Relaxed crystal structures

AlGeSe (R-3m), relaxed in HSE06:
{"group": "R-3m", "cell": {"a": 3.872, "c": 36.121}, "sites": [["Al", "6c", 0, 0, 0.2471], ["Ge", "6c", 0, 0, 0.1791], ["Se", "6c", 0, 0, 0.39]]}

Al2GeSe (P-4m2), relaxed in HSE06:
{"group": "P-4m2", "cell": {"a": 4.127, "c": 5.601}, "sites": [["Al", "2g", 0, 0.5, 0.2281], ["Ge", "1a", 0, 0, 0], ["Se", "1c", 0.5, 0.5, 0.5]]}
